Crystal record: SrMg5Bi4 (P-3m1)

SrMg5Bi4 was built from SrMg5P4 (P-3m1; itself a constructed crystal) by replacing P by Bi.

We optimised the atoms and lattice with plane-wave r2SCAN in VASP, keeping the symmetry. For comparison we relaxed it with PBEsol (VASP).

Computing times, on virtual CPUs of a shared AMD EPYC server
Method | k-points | One run
r2SCAN (VASP) | 6×6×2 | 4.2 min on 2 CPUs
PBEsol (VASP) | 6×6×2 | 2.2 min on 1 CPU
r2SCAN+rVV10 (VASP) | 6×6×2 | 9.1 min on 1 CPU
rMS-RPBEl (VASP) | 6×6×2 | 3.9 min on 2 CPUs
B3PW91 (VASP) | 4×4×1 | 2.1 min on 8 CPUs
HSE06 (VASP) | 4×4×1 | 2.2 min on 8 CPUs
One run is the wall time to compute the 10-atom cell from scratch, at fixed geometry with those k-points, plus any analysis of its bands, orbitals and charges, which differs between methods.

Spin-orbit coupling is left out of the properties listed below, though the crystal holds Bi. For the thermal conductivity, force constants were fitted to randomly displaced supercells, with k-meshes of their own, for the phonons' Boltzmann equation with three-phonon, four-phonon and isotope scattering. The crystal is perfect, ordered and at its 0 K volume, and conduction and scattering by electrons are left out. With r2SCAN or PBEsol, half of about 90 measured crystals came within a fifth and nine in ten within a factor of 2, not counting the softest and most anharmonic, for which no value is given. Heat that tunnels between modes is added, by Wigner's formula. Where no program gave Born charges under r2SCAN, PBEsol's were used, which in eleven tests changed a value by up to 4%. Where vibrations are sensitive to thermal motion, as here, PBEsol has typically come out a sixth too low. A random alloy can conduct several times less than an ordered one, and tens of times less if its masses differ widely. A learned potential lacks long-range dipole forces, and is typically 10 to 25% from DFT.

The crystal is trigonal (P-3m1). Its primitive cell in extended XYZ format, in Å:
10
Lattice="4.735 0 0 -2.3675 4.1006 0 0 0 15.3951" pbc="T T T"
Mg 0 0 7.698
Mg 0 2.734 3.054
Mg 2.367 1.367 12.341
Mg 0 2.734 10.383
Mg 2.367 1.367 5.012
Bi 0 2.734 6.052
Bi 2.367 1.367 9.343
Bi 0 2.734 13.336
Bi 2.367 1.367 2.059
Sr 0 0 0

Property | Method and value
Band gap (eV) | r2SCAN gives 0.57, PBEsol gives 0.13
Formation energy (eV/atom) | r2SCAN gives −0.531, PBEsol gives −0.422
Volume per atom (Å³) | r2SCAN gives 29.89, PBEsol gives 29.43
Mean lattice thermal conductivity at 300 K (W/(m K)) | r2SCAN gives 1.15, PBEsol gives 1.44

In r2SCAN the valence edge is mainly Bi p. The hybrid B3PW91 in the program VASP disagrees on the band gap, giving 1.01 eV. Local-orbital vdW-DF in the program SIESTA disagrees on the volume per atom, giving 32.05 Å³.

At 0 K, r2SCAN finds no imaginary vibration at the zone centre.